Relaxed structures from a DFT study of F on O's site in a stack of amorphous SiO2 between Ru(0001) electrodes with 1.1 more O per nm²

They can include metastable forms and reference structures, such as a clean host or a free molecule. Learned potentials proposed many of the starting structures, and made any amorphous part.

A periodic cell (FO73Ru75Si36), relaxed in r2SCAN:
185
Lattice="9.7515 0 0 0.3751 9.7442 0 0.5397 -0.2174 29.5115" pbc="T T T"
Ru 9.443 0.496 0.045
Ru 7.547 2.498 0.034
Ru 0.397 3.158 -0.003
Ru 3.08 3.805 0.019
Ru 5.699 4.44 0.034
Ru 1.239 5.749 0.029
Ru 3.779 6.329 0.001
Ru 6.452 6.999 0.043
Ru 9.077 7.687 0.049
Ru 4.577 8.922 0.035
Ru 7.203 9.606 0.045
Ru 1.937 8.363 0.072
Ru 6.434 1.407 2.049
Ru 1.935 2.707 2.041
Ru 1.183 0.118 2.091
Ru 3.806 0.753 2.056
Ru 9.07 2.046 2.079
Ru 4.56 3.346 2.056
Ru 7.187 4.002 2.071
Ru 9.816 4.644 2.076
Ru 2.693 5.295 2.1
Ru 5.316 5.95 2.066
Ru 7.93 6.6 2.075
Ru 0.78 7.227 2.114
Ru 3.457 7.886 2.102
Ru 6.074 8.543 2.091
Ru 8.701 9.194 2.089
Ru 9.443 0.549 4.222
Ru 2.331 1.199 4.218
Ru 4.951 1.836 4.212
Ru 7.568 2.485 4.226
Ru 0.448 3.138 4.231
Ru 3.072 3.78 4.224
Ru 5.698 4.434 4.224
Ru 8.328 5.084 4.221
Ru 1.196 5.724 4.225
Ru 3.831 6.382 4.226
Ru 6.447 7.027 4.237
Ru 9.076 7.683 4.239
Ru 1.945 8.33 4.22
Ru 4.575 8.99 4.221
Ru 7.194 9.639 4.227
Ru 1.198 0.103 6.358
Ru 3.82 0.753 6.362
Ru 6.443 1.405 6.391
Ru 9.075 2.054 6.365
Ru 1.943 2.701 6.368
Ru 4.574 3.351 6.374
Ru 7.193 4.004 6.364
Ru 9.817 4.651 6.373
Ru 2.696 5.303 6.38
Ru 5.314 5.947 6.372
Ru 7.953 6.583 6.356
Ru 0.837 7.252 6.357
Ru 3.444 7.906 6.364
Ru 6.061 8.55 6.361
Ru 8.706 9.206 6.354
Ru 9.465 0.571 8.412
Ru 2.325 1.197 8.429
Ru 4.942 1.852 8.424
Ru 7.559 2.465 8.419
Ru 0.481 3.124 8.423
Ru 3.061 3.792 8.427
Ru 5.666 4.407 8.423
Ru 8.31 5.047 8.447
Ru 1.249 5.735 8.422
Ru 3.809 6.392 8.428
Ru 6.476 7.072 8.421
Ru 9.055 7.718 8.398
Ru 1.965 8.345 8.426
Ru 4.534 8.981 8.424
Ru 7.206 9.661 8.419
O 7.808 7.798 10.116
O 8.149 5.12 10.473
Si 8.121 6.567 11.123
O 9.571 6.849 11.886
O 6.933 6.659 12.268
O 5.557 8.968 12.606
O 2.714 0.607 12.855
O 4.354 6.595 13.021
Si 5.797 7.412 13.058
O 1.853 5.645 13.228
Si 0.713 6.871 13.182
Si 4.23 0.248 13.417
O 1.588 8.208 13.402
Si 3.374 5.553 13.681
O 4.973 1.618 13.888
Si 2.418 9.405 14.04
O 4.084 4.189 14.077
O 9.482 6.816 14.472
O 6.22 7.402 14.611
O 3.928 9.056 14.632
O 0.423 2.753 14.726
O 7.982 4.493 14.762
Si 4.407 2.782 14.875
O 1.218 0.388 15.228
O 2.989 2.311 15.437
F 2.987 6.194 15.394
Si 8.724 5.829 15.464
Si 9.048 3.542 15.563
Si 1.462 1.928 15.677
O 5.419 3.011 16.109
O 9.801 4.874 16.233
Si 6.318 7.28 16.191
O 7.747 6.594 16.484
O 8.501 2.55 16.744
O 5.098 6.331 16.765
Si 3.527 6.585 16.946
O 6.246 8.725 16.868
O 1.195 2.327 17.233
O 3.17 8.123 17.195
Si 5.64 2.734 17.706
O 6.318 1.286 17.994
Si 9.541 2.603 18.038
O 2.691 5.686 17.976
Si 6.208 9.526 18.27
O 4.184 2.828 18.404
O 6.589 3.845 18.357
O 9.199 4.036 18.732
Si 3.411 8.689 18.725
O 4.306 -0.095 18.784
O 2.118 9.511 19.121
O 9.574 1.513 19.232
Si 7.725 4.459 19.317
O 7.387 6.037 19.314
O 7.039 8.702 19.359
Si 2.812 5.987 19.624
O 3.736 7.345 19.605
Si 3.635 3.045 19.912
Si 1.17 0.998 20.007
O 2.244 2.222 20.089
O 3.41 4.628 20.194
Si 7.548 7.404 20.167
O 9.12 7.614 20.377
O 1.559 6.388 20.517
O 7.711 3.844 20.806
O 4.8 2.66 20.965
O 0.8 0.362 21.416
Si 10.052 6.83 21.436
O 6.8 7.202 21.581
O 9.4 5.474 22.014
Si 8.487 4.143 22.197
O 3.612 1.01 22.428
Si 4.662 2.24 22.524
O 10.255 7.876 22.645
O 9.395 2.887 22.678
Si 1.269 9.304 22.82
Si 6.691 7.867 23.064
O 7.747 9.128 23.08
O 6.003 1.625 23.162
O 5.208 8.477 23.196
O 2.7 8.719 23.247
O 7.342 4.376 23.288
O 4.134 3.487 23.41
Si 4.044 9.533 23.499
O 0.541 0.701 23.917
Si 6.937 0.633 24.044
Si 9.508 2.112 24.123
O 6.925 6.753 24.209
O 8.059 1.615 24.626
Si 7.049 5.19 24.655
O 3.771 0.547 24.91
Si 4.174 4.12 24.917
O 3.254 5.421 25.058
O 6.255 -0.183 25.24
O 10.111 3.135 25.213
O 5.69 4.566 25.266
O 8.232 4.962 25.706
O 3.586 2.983 25.936
O 0.931 5.597 26.146
Si 9.645 4.352 26.243
Si 3.789 1.428 26.267
Si 2.473 6.065 26.35
O 2.708 7.688 26.275
Si 5.943 -0.19 26.829
O 5.251 1.315 27.022
O 2.697 0.604 27.161
O 5.031 8.569 27.198
Si 3.318 8.661 27.47
O 7.681 9.241 27.552
O 9.503 3.756 27.733
O 3.032 5.47 27.755
Ru 2.809 0.979 29.507
Ru 5.459 1.651 29.495
Ru 8.864 4.843 29.504

A periodic cell (FO73Ru75Si36, net moment 0.5 μB), relaxed in r2SCAN:
185
Lattice="9.7515 0 0 0.3751 9.7442 0 0.5397 -0.2174 29.5115" pbc="T T T"
Ru 9.441 0.506 0.045
Ru 7.55 2.518 0.027
Ru 3.075 3.824 0.01
Ru 5.696 4.452 0.033
Ru 1.235 5.759 0.033
Ru 3.772 6.341 0.005
Ru 6.451 7.013 0.046
Ru 4.573 8.931 0.041
Ru 9.078 7.698 0.053
Ru 1.936 8.375 0.08
Ru 7.2 9.615 0.055
Ru 6.433 1.422 2.047
Ru 1.935 2.719 2.035
Ru 1.183 0.132 2.091
Ru 3.806 0.768 2.054
Ru 9.07 2.06 2.078
Ru 4.559 3.356 2.05
Ru 7.185 4.015 2.072
Ru 9.813 4.655 2.077
Ru 2.692 5.305 2.1
Ru 5.317 5.961 2.066
Ru 7.929 6.614 2.08
Ru 0.779 7.239 2.116
Ru 3.455 7.897 2.105
Ru 6.075 8.555 2.095
Ru 8.702 9.207 2.092
Ru 9.446 0.563 4.222
Ru 2.334 1.213 4.217
Ru 4.953 1.849 4.211
Ru 7.57 2.497 4.225
Ru 0.452 3.149 4.23
Ru 3.074 3.792 4.223
Ru 5.697 4.446 4.224
Ru 8.33 5.095 4.22
Ru 1.199 5.736 4.226
Ru 3.833 6.393 4.228
Ru 6.447 7.039 4.24
Ru 9.078 7.695 4.241
Ru 1.947 8.344 4.221
Ru 4.577 9.004 4.221
Ru 7.196 9.652 4.229
Ru 1.202 0.116 6.36
Ru 3.825 0.767 6.366
Ru 6.445 1.418 6.394
Ru 9.078 2.068 6.368
Ru 1.947 2.716 6.373
Ru 4.576 3.362 6.381
Ru 7.195 4.015 6.368
Ru 9.821 4.662 6.373
Ru 2.701 5.314 6.388
Ru 5.315 5.958 6.374
Ru 7.955 6.592 6.356
Ru 0.845 7.262 6.356
Ru 3.448 7.917 6.371
Ru 6.065 8.563 6.366
Ru 8.71 9.222 6.354
Ru 9.47 0.584 8.412
Ru 2.329 1.208 8.428
Ru 4.947 1.864 8.425
Ru 7.566 2.479 8.421
Ru 0.48 3.138 8.424
Ru 3.068 3.802 8.439
Ru 5.676 4.419 8.428
Ru 8.316 5.069 8.443
Ru 1.248 5.749 8.426
Ru 3.814 6.406 8.432
Ru 6.488 7.089 8.423
Ru 9.06 7.735 8.387
Ru 1.967 8.361 8.424
Ru 4.539 8.996 8.427
Ru 7.217 9.664 8.427
O 7.822 7.825 10.072
O 8.17 5.194 10.42
Si 8.17 6.628 11.149
O 9.639 6.898 11.818
O 6.988 6.707 12.252
O 4.333 6.493 12.575
O 5.519 8.908 12.599
Si 3.427 5.146 12.766
O 2.689 0.508 12.872
Si 5.685 7.31 12.958
O 1.876 5.593 13.089
Si 0.754 6.779 13.176
Si 4.214 0.187 13.446
O 1.526 8.158 13.49
O 4.965 1.567 13.856
O 4.157 4.177 13.889
Si 2.412 9.328 14.098
O 9.389 6.632 14.347
O 5.926 7.15 14.531
O 0.401 2.694 14.701
O 7.917 4.317 14.683
O 3.931 9.009 14.671
Si 4.409 2.824 14.761
O 1.251 0.368 15.273
O 2.985 2.361 15.334
Si 8.594 5.701 15.37
Si 8.999 3.437 15.539
Si 1.491 1.928 15.646
F 2.561 6.222 15.617
O 5.389 3.032 16.043
Si 6.09 7.106 16.113
O 9.656 4.803 16.221
O 7.556 6.452 16.335
O 8.522 2.435 16.744
O 4.883 6.223 16.777
O 6.121 8.58 16.763
Si 3.297 6.528 16.97
O 1.243 2.336 17.207
O 3.133 8.091 17.333
Si 5.628 2.676 17.617
O 6.266 1.191 17.797
Si 9.585 2.551 18.01
Si 6.222 9.422 18.135
O 2.559 5.695 18.151
O 6.611 3.726 18.339
O 4.203 2.771 18.394
O 9.219 3.967 18.725
Si 3.471 8.622 18.83
O 4.782 9.534 18.859
O 7.206 8.644 19.15
O 9.636 1.466 19.212
Si 7.739 4.389 19.271
O 7.414 5.971 19.254
O 2.225 9.493 19.279
Si 2.839 5.955 19.749
O 3.752 7.309 19.766
Si 3.681 3.023 19.9
Si 1.212 1.005 20.043
Si 7.617 7.368 20.041
O 2.268 2.246 20.127
O 3.521 4.597 20.247
O 9.188 7.509 20.342
O 7.726 3.83 20.795
O 1.632 6.273 20.756
O 4.836 2.583 20.961
O 0.765 0.423 21.467
Si 10.057 6.793 21.497
O 6.811 7.27 21.452
O 9.33 5.49 22.125
Si 8.461 4.125 22.197
O 3.555 1.039 22.486
Si 4.645 2.237 22.52
O 9.38 2.881 22.707
O 10.201 7.904 22.668
Si 1.244 9.315 22.83
Si 6.685 7.872 22.947
O 7.726 9.141 23.048
O 5.202 8.482 23.139
O 5.942 1.613 23.241
O 7.291 4.3 23.288
O 2.675 8.707 23.255
O 4.129 3.513 23.384
Si 4.027 9.512 23.482
Si 6.92 0.61 24.044
O 0.541 0.695 23.969
Si 9.487 2.097 24.136
O 6.917 6.739 24.088
O 8.039 1.588 24.642
Si 7.023 5.198 24.597
O 3.777 0.451 24.945
Si 4.166 4.118 24.89
O 3.197 5.383 25.078
O 10.065 3.127 25.25
O 5.658 4.624 25.26
O 6.649 9.507 25.251
O 8.198 4.997 25.682
O 3.616 2.95 25.909
Si 3.804 1.398 26.245
Si 9.585 4.354 26.241
O 0.896 5.586 26.219
O 2.699 7.658 26.309
Si 2.448 6.034 26.369
Si 6.324 9.525 26.822
O 5.258 1.285 27.035
O 2.713 0.601 27.186
O 5.034 8.549 27.239
Si 3.319 8.655 27.466
O 7.67 9.208 27.582
O 9.415 3.762 27.747
O 3.028 5.443 27.781
Ru 2.809 0.985 29.502
Ru 5.456 1.658 29.487
Ru 0.929 2.953 29.506
Ru 8.858 4.853 29.507

A periodic cell (FO73Ru75Si36), relaxed in r2SCAN:
185
Lattice="9.7515 0 0 0.3751 9.7442 0 0.5397 -0.2174 29.5115" pbc="T T T"
Ru 9.351 0.557 0.02
Ru 7.453 2.561 0.012
Ru 5.605 4.496 0.014
Ru 1.143 5.805 0.01
Ru 6.355 7.058 0.025
Ru 8.987 7.746 0.029
Ru 1.843 8.422 0.043
Ru 4.485 8.98 0.013
Ru 7.108 9.666 0.029
Ru 3.709 0.815 2.031
Ru 6.336 1.472 2.029
Ru 1.842 2.765 2.013
Ru 4.462 3.405 2.032
Ru 5.22 6.013 2.046
Ru 1.087 0.182 2.066
Ru 8.975 2.107 2.061
Ru 7.091 4.066 2.052
Ru 9.721 4.707 2.056
Ru 2.595 5.356 2.085
Ru 7.833 6.664 2.057
Ru 0.686 7.29 2.086
Ru 3.36 7.948 2.078
Ru 5.977 8.606 2.072
Ru 8.603 9.261 2.067
Ru 9.344 0.612 4.202
Ru 2.228 1.263 4.195
Ru 4.849 1.902 4.19
Ru 7.47 2.553 4.206
Ru 0.348 3.204 4.21
Ru 2.971 3.842 4.202
Ru 5.6 4.498 4.204
Ru 8.228 5.154 4.205
Ru 1.095 5.793 4.211
Ru 3.728 6.447 4.205
Ru 6.353 7.094 4.213
Ru 8.975 7.749 4.214
Ru 1.846 8.396 4.197
Ru 4.475 9.054 4.194
Ru 7.098 9.703 4.208
Ru 1.099 0.169 6.332
Ru 3.715 0.823 6.335
Ru 1.841 2.766 6.35
Ru 4.47 3.418 6.349
Ru 7.095 4.072 6.346
Ru 5.218 6.014 6.34
Ru 0.728 7.319 6.337
Ru 3.339 7.976 6.346
Ru 5.964 8.616 6.343
Ru 8.598 9.27 6.334
Ru 6.338 1.471 6.362
Ru 8.974 2.122 6.351
Ru 9.711 4.715 6.354
Ru 2.589 5.365 6.351
Ru 7.855 6.655 6.35
Ru 6.723 -0.001 8.399
Ru 9.345 0.655 8.39
Ru 2.219 1.27 8.409
Ru 4.834 1.904 8.401
Ru 7.455 2.535 8.395
Ru 0.374 3.189 8.407
Ru 2.964 3.863 8.403
Ru 5.561 4.485 8.398
Ru 8.203 5.158 8.448
Ru 1.144 5.798 8.398
Ru 3.711 6.46 8.403
Ru 6.304 7.106 8.377
Ru 8.966 7.796 8.384
Ru 1.883 8.405 8.398
Ru 4.459 9.046 8.405
O 8.627 8.058 10.348
O 8.014 5.377 10.451
Si 8.398 6.726 11.204
O 9.79 6.456 12.091
O 7.142 7.102 12.258
O 5.262 9.169 12.271
O 2.453 0.779 12.75
Si 5.838 7.756 12.857
O 4.617 6.648 13.017
Si 4 0.402 13.22
Si 0.708 6.873 13.467
O 1.216 8.414 13.492
O 4.837 1.718 13.71
O 2.109 5.992 13.815
Si 3.694 5.836 14.03
Si 2.187 9.588 13.965
O 4.241 4.346 14.254
O 6.147 8.169 14.42
O 3.724 9.179 14.444
O 8.005 4.178 14.541
O 9.22 6.715 14.54
Si 4.506 2.842 14.848
O 0.673 3.158 14.946
O 1.141 0.642 15.203
Si 8.256 5.661 15.272
O 3.137 2.359 15.506
Si 9.022 3.526 15.654
O 4.126 6.642 15.669
Si 5.794 7.385 15.748
Si 1.599 2.099 15.752
O 6.812 6.154 15.818
F 1.599 7.293 15.992
O 5.594 2.879 16.05
O 9.131 4.968 16.469
O 8.681 2.342 16.735
Si 2.881 7.04 16.841
O 5.883 8.302 17.024
O 1.388 2.347 17.341
O 3.331 8.409 17.494
Si 5.752 2.472 17.625
O 6.38 0.969 17.723
O 2.546 5.942 17.959
Si 9.684 2.396 18.065
O 4.299 2.498 18.343
Si 6.307 9.273 18.263
O 6.706 3.511 18.392
O 9.305 3.771 18.825
O 9.738 1.2 19.15
O 7.402 8.476 19.098
Si 3.683 8.603 19.085
O 7.482 5.809 19.248
O 5.003 9.495 19.197
Si 7.814 4.226 19.325
Si 2.897 5.921 19.6
O 3.982 7.136 19.706
O 2.394 9.284 19.686
Si 3.703 2.881 19.804
O 3.468 4.473 19.858
Si 7.728 7.205 20.043
O 2.291 2.125 20.091
Si 1.245 0.876 20.151
O 9.303 7.329 20.296
O 1.783 6.253 20.698
O 7.785 3.703 20.846
O 4.839 2.624 20.927
O 6.905 7.202 21.434
Si 10.18 6.68 21.483
O 0.648 0.446 21.562
O 9.498 5.339 22.069
Si 8.543 4.034 22.238
O 3.585 1.007 22.379
Si 4.653 2.225 22.486
O 10.235 7.809 22.64
O 9.418 2.782 22.769
Si 6.706 7.842 22.924
Si 1.214 9.254 22.876
O 5.212 8.457 23.023
O 7.739 9.115 23.03
O 5.958 1.59 23.181
O 2.69 8.687 23.165
O 4.121 3.499 23.332
O 7.351 4.307 23.268
Si 4.042 9.494 23.405
Si 6.895 0.575 24.037
O 0.504 0.577 24.058
O 6.899 6.714 24.066
Si 9.48 2.009 24.214
Si 7.024 5.174 24.59
O 8.003 1.543 24.664
O 3.756 0.467 24.84
Si 4.144 4.107 24.853
O 3.21 5.395 25.034
O 5.655 4.573 25.203
O 6.587 9.454 25.202
O 10.047 3.058 25.298
O 8.195 4.975 25.663
O 3.554 2.938 25.83
O 0.894 5.547 26.139
Si 3.75 1.385 26.177
Si 9.577 4.333 26.246
Si 2.432 6.031 26.333
O 2.649 7.655 26.254
Si 6.257 9.515 26.791
O 5.208 1.286 26.935
O 2.639 0.596 27.077
O 4.959 8.556 27.186
Si 3.242 8.664 27.432
O 7.608 9.216 27.543
O 9.378 3.781 27.747
O 2.989 5.449 27.747
Ru 2.718 1.037 29.476
Ru 5.365 1.708 29.473
Ru 0.839 2.995 29.492
Ru 3.521 3.649 29.498
Ru 8.768 4.907 29.492
Ru 4.227 6.173 29.498

A periodic cell (FO73Ru75Si36, net moment 0.9 μB), relaxed in r2SCAN:
185
Lattice="9.7515 0 0 0.3751 9.7442 0 0.5397 -0.2174 29.5115" pbc="T T T"
Ru 9.428 0.514 0.018
Ru 7.537 2.526 0.004
Ru 5.682 4.459 0.009
Ru 1.223 5.765 0.01
Ru 6.438 7.022 0.022
Ru 9.065 7.707 0.028
Ru 4.56 8.938 0.016
Ru 7.188 9.622 0.033
Ru 1.923 8.384 0.053
Ru 3.793 0.775 2.028
Ru 6.419 1.429 2.022
Ru 1.921 2.726 2.01
Ru 4.545 3.363 2.025
Ru 7.17 4.023 2.05
Ru 5.304 5.969 2.041
Ru 1.169 0.14 2.065
Ru 9.056 2.066 2.053
Ru 9.8 4.663 2.054
Ru 2.679 5.312 2.075
Ru 7.915 6.624 2.059
Ru 0.766 7.247 2.09
Ru 3.441 7.905 2.08
Ru 6.061 8.562 2.071
Ru 8.689 9.215 2.067
Ru 9.432 0.569 4.197
Ru 2.32 1.219 4.191
Ru 4.939 1.855 4.185
Ru 7.556 2.503 4.2
Ru 0.437 3.155 4.203
Ru 3.06 3.798 4.196
Ru 5.683 4.453 4.199
Ru 8.316 5.103 4.196
Ru 1.185 5.743 4.199
Ru 3.821 6.401 4.201
Ru 6.434 7.046 4.215
Ru 9.065 7.702 4.216
Ru 1.933 8.35 4.195
Ru 4.564 9.01 4.196
Ru 7.182 9.658 4.204
Ru 1.187 0.121 6.332
Ru 3.811 0.772 6.34
Ru 9.064 2.073 6.34
Ru 1.932 2.72 6.343
Ru 7.181 4.02 6.336
Ru 9.81 4.668 6.343
Ru 5.302 5.966 6.349
Ru 7.943 6.6 6.331
Ru 0.831 7.27 6.329
Ru 3.433 7.923 6.343
Ru 6.05 8.567 6.342
Ru 8.696 9.225 6.331
Ru 6.431 1.423 6.366
Ru 4.562 3.368 6.352
Ru 2.687 5.32 6.357
Ru 9.454 0.588 8.386
Ru 2.314 1.215 8.401
Ru 4.931 1.87 8.397
Ru 7.548 2.482 8.392
Ru 0.471 3.143 8.396
Ru 3.05 3.805 8.399
Ru 5.66 4.424 8.4
Ru 8.297 5.066 8.405
Ru 1.236 5.753 8.398
Ru 3.799 6.41 8.402
Ru 6.477 7.094 8.401
Ru 9.046 7.735 8.369
Ru 1.952 8.365 8.399
Ru 4.526 9 8.402
Ru 7.2 9.674 8.398
O 7.836 7.78 10.063
O 8.095 5.135 10.376
Si 8.129 6.557 11.126
O 9.589 6.75 11.836
O 6.928 6.664 12.204
O 5.376 8.842 12.494
O 4.327 6.35 12.65
O 2.599 0.492 12.883
Si 5.641 7.277 12.92
O 1.829 5.575 13.221
Si 0.655 6.727 13.225
Si 4.121 0.099 13.417
O 1.374 8.157 13.457
Si 3.415 5.467 13.701
O 4.097 3.963 13.819
O 4.949 1.415 13.883
Si 2.298 9.291 14.079
O 9.258 6.607 14.376
O 5.971 7.286 14.493
O 3.815 8.89 14.616
O 7.907 4.231 14.705
O 0.479 2.742 14.766
Si 4.421 2.687 14.778
O 1.177 0.337 15.277
O 3.032 2.206 15.416
Si 8.478 5.657 15.401
Si 9.022 3.419 15.589
Si 1.508 1.874 15.688
F 2.098 6.747 15.869
O 5.42 2.965 16.038
Si 5.975 7.139 16.079
O 9.564 4.82 16.293
O 7.367 6.345 16.338
O 4.65 6.328 16.611
O 8.578 2.368 16.768
O 6.059 8.564 16.827
Si 3.144 6.777 17.047
O 1.291 2.281 17.251
O 3.224 8.305 17.541
Si 5.663 2.64 17.621
O 6.327 1.166 17.803
Si 9.629 2.455 18.046
O 2.492 5.886 18.235
Si 6.309 9.401 18.185
O 6.638 3.707 18.343
O 4.232 2.717 18.394
O 9.258 3.857 18.777
O 7.383 8.602 19.081
Si 3.638 8.657 19.067
O 4.97 9.537 19.087
O 9.71 1.336 19.215
Si 7.784 4.34 19.285
O 7.52 5.933 19.261
O 2.404 9.445 19.666
Si 2.898 5.996 19.82
Si 3.697 3.012 19.89
O 3.924 7.265 19.868
Si 7.733 7.343 20.023
Si 1.244 1.001 20.166
O 2.267 2.275 20.158
O 3.546 4.589 20.188
O 9.3 7.47 20.355
O 7.751 3.809 20.819
O 1.762 6.319 20.909
O 4.857 2.595 20.956
O 6.886 7.307 21.414
O 0.677 0.519 21.586
Si 10.124 6.791 21.564
O 9.381 5.472 22.141
Si 8.487 4.122 22.218
O 3.555 1.065 22.472
Si 4.65 2.259 22.514
O 9.39 2.878 22.75
O 10.187 7.919 22.73
Si 6.708 7.905 22.907
Si 1.221 9.339 22.899
O 7.735 9.182 23.033
O 5.213 8.506 23.076
O 2.677 8.734 23.24
O 5.938 1.638 23.251
O 7.301 4.322 23.287
O 4.13 3.543 23.363
Si 4.037 9.528 23.453
Si 6.918 0.631 24.047
O 0.538 0.69 24.073
O 6.922 6.771 24.05
Si 9.485 2.102 24.183
Si 7.018 5.236 24.581
O 8.024 1.608 24.669
O 3.791 0.456 24.922
Si 4.162 4.142 24.87
O 3.172 5.391 25.058
O 5.646 4.673 25.238
O 6.644 9.501 25.233
O 10.058 3.15 25.278
O 8.186 5.037 25.676
O 3.631 2.961 25.883
Si 3.812 1.407 26.219
Si 9.567 4.39 26.241
O 0.881 5.618 26.219
O 2.693 7.676 26.282
Si 2.437 6.054 26.35
Si 6.32 9.523 26.805
O 5.263 1.288 27.015
O 2.714 0.616 27.156
O 5.026 8.554 27.219
Si 3.312 8.67 27.443
O 7.667 9.197 27.561
O 9.389 3.788 27.742
O 3.023 5.463 27.759
Ru 2.796 0.995 29.476
Ru 5.443 1.665 29.461
Ru 0.916 2.962 29.484
Ru 3.602 3.613 29.498
Ru 8.842 4.864 29.492
Ru 4.299 6.132 29.493

A periodic cell (O74Ru75Si36), relaxed in r2SCAN:
185
Lattice="9.7515 0 0 0.3751 9.7442 0 0.5397 -0.2174 29.5115" pbc="T T T"
Ru 9.432 0.504 0.031
Ru 7.544 2.515 0.014
Ru 5.69 4.454 0.018
Ru 1.226 5.76 0.019
Ru 6.442 7.013 0.032
Ru 9.069 7.697 0.038
Ru 4.565 8.931 0.028
Ru 7.193 9.616 0.043
Ru 1.928 8.374 0.068
Ru 3.797 0.768 2.04
Ru 6.422 1.423 2.033
Ru 1.927 2.72 2.022
Ru 4.55 3.358 2.036
Ru 1.172 0.132 2.079
Ru 9.06 2.059 2.063
Ru 7.176 4.016 2.056
Ru 9.804 4.656 2.062
Ru 2.682 5.306 2.087
Ru 5.308 5.962 2.051
Ru 7.92 6.613 2.063
Ru 0.769 7.24 2.101
Ru 3.445 7.899 2.091
Ru 6.066 8.555 2.082
Ru 8.692 9.208 2.079
Ru 9.433 0.563 4.209
Ru 2.323 1.214 4.202
Ru 4.941 1.851 4.196
Ru 7.558 2.498 4.21
Ru 0.439 3.15 4.214
Ru 3.063 3.793 4.207
Ru 5.687 4.447 4.21
Ru 8.318 5.097 4.206
Ru 1.186 5.738 4.211
Ru 3.823 6.395 4.212
Ru 6.437 7.04 4.225
Ru 9.066 7.696 4.228
Ru 1.934 8.344 4.208
Ru 4.566 9.005 4.207
Ru 7.185 9.653 4.215
Ru 1.188 0.117 6.345
Ru 7.183 4.016 6.35
Ru 7.943 6.595 6.345
Ru 0.829 7.265 6.344
Ru 8.697 9.22 6.345
Ru 3.812 0.768 6.351
Ru 6.433 1.419 6.378
Ru 9.065 2.068 6.351
Ru 1.933 2.716 6.354
Ru 4.564 3.363 6.363
Ru 9.809 4.664 6.357
Ru 2.688 5.316 6.368
Ru 5.302 5.96 6.357
Ru 3.434 7.919 6.352
Ru 6.051 8.563 6.352
Ru 9.456 0.583 8.399
Ru 2.315 1.211 8.412
Ru 4.932 1.867 8.409
Ru 7.55 2.479 8.405
Ru 0.47 3.139 8.408
Ru 3.051 3.802 8.409
Ru 5.66 4.421 8.41
Ru 8.298 5.065 8.425
Ru 1.236 5.748 8.409
Ru 3.8 6.407 8.41
Ru 6.473 7.091 8.411
Ru 9.043 7.732 8.388
Ru 1.952 8.36 8.411
Ru 4.525 8.997 8.411
Ru 7.199 9.668 8.412
O 7.79 7.787 10.073
O 8.103 5.151 10.399
Si 8.082 6.574 11.149
O 9.537 6.821 11.857
O 6.854 6.633 12.207
O 5.512 8.887 12.618
O 2.69 0.524 12.856
O 4.291 6.495 12.983
O 1.82 5.594 13.144
Si 5.694 7.314 13.073
Si 0.703 6.794 13.177
Si 4.203 0.181 13.444
O 1.52 8.173 13.375
O 4.956 1.552 13.877
Si 3.296 5.55 13.854
O 4.03 4.101 13.989
Si 2.387 9.324 14.053
O 9.414 6.743 14.421
O 6.176 7.259 14.603
O 3.899 8.989 14.646
O 0.422 2.697 14.721
O 7.968 4.415 14.737
Si 4.378 2.756 14.832
O 1.19 0.328 15.228
O 2.975 6.11 15.348
O 2.992 2.221 15.435
Si 8.687 5.766 15.448
Si 9.042 3.485 15.552
Si 1.462 1.867 15.671
O 5.399 2.986 16.073
O 9.768 4.822 16.225
Si 6.271 7.199 16.196
O 7.715 6.522 16.474
O 8.5 2.492 16.739
Si 3.453 6.499 16.828
O 6.267 8.693 16.787
O 5.079 6.317 16.864
O 1.196 2.273 17.228
O 3.127 8.048 17.195
Si 5.63 2.697 17.66
O 6.302 1.245 17.946
Si 9.544 2.55 18.024
O 2.677 5.647 17.985
Si 6.203 9.476 18.194
O 6.586 3.791 18.343
O 4.186 2.788 18.39
O 9.2 3.981 18.728
Si 3.409 8.615 18.689
O 4.691 9.572 18.743
O 2.143 9.483 19.115
O 9.583 1.474 19.236
Si 7.724 4.407 19.29
O 7.405 5.986 19.311
O 7.062 8.658 19.281
Si 2.815 5.95 19.596
O 3.704 7.323 19.652
Si 3.64 3.027 19.887
Si 1.195 0.965 19.983
O 2.255 2.199 20.095
Si 7.553 7.377 20.114
O 3.434 4.602 20.203
O 9.118 7.593 20.375
O 1.545 6.297 20.52
O 7.71 3.806 20.798
O 4.802 2.62 20.956
O 0.832 0.344 21.413
Si 10.057 6.793 21.413
O 6.785 7.208 21.537
O 9.366 5.469 22.041
Si 8.484 4.119 22.175
O 3.594 1.006 22.471
Si 4.662 2.223 22.506
O 10.274 7.844 22.628
O 9.406 2.876 22.684
Si 1.281 9.273 22.798
Si 6.698 7.844 23.017
O 7.754 9.104 23.08
O 5.991 1.601 23.175
O 5.224 8.467 23.215
O 7.338 4.319 23.288
O 2.704 8.693 23.282
O 4.15 3.474 23.409
Si 4.047 9.509 23.503
O 0.542 0.667 23.912
Si 6.943 0.612 24.027
Si 9.513 2.079 24.105
O 6.939 6.728 24.171
O 8.062 1.59 24.622
Si 7.058 5.171 24.623
O 3.781 0.491 24.946
Si 4.196 4.102 24.903
O 3.255 5.391 25.074
O 10.107 3.089 25.231
O 5.699 4.57 25.273
O 6.646 9.555 25.251
O 8.235 4.95 25.698
O 3.615 2.967 25.943
Si 9.631 4.312 26.231
O 0.937 5.547 26.198
Si 3.801 1.411 26.262
O 2.703 7.654 26.299
Si 2.476 6.027 26.354
Si 6.324 9.536 26.82
O 5.253 1.292 27.059
O 2.706 0.599 27.184
O 5.033 8.554 27.222
Si 3.319 8.651 27.458
O 7.671 9.201 27.57
O 9.46 3.728 27.741
O 3.046 5.449 27.777
Ru 2.799 0.984 29.491
Ru 5.445 1.657 29.471
Ru 0.919 2.951 29.493
Ru 3.606 3.609 29.508
Ru 8.853 4.853 29.489
Ru 4.303 6.128 29.504
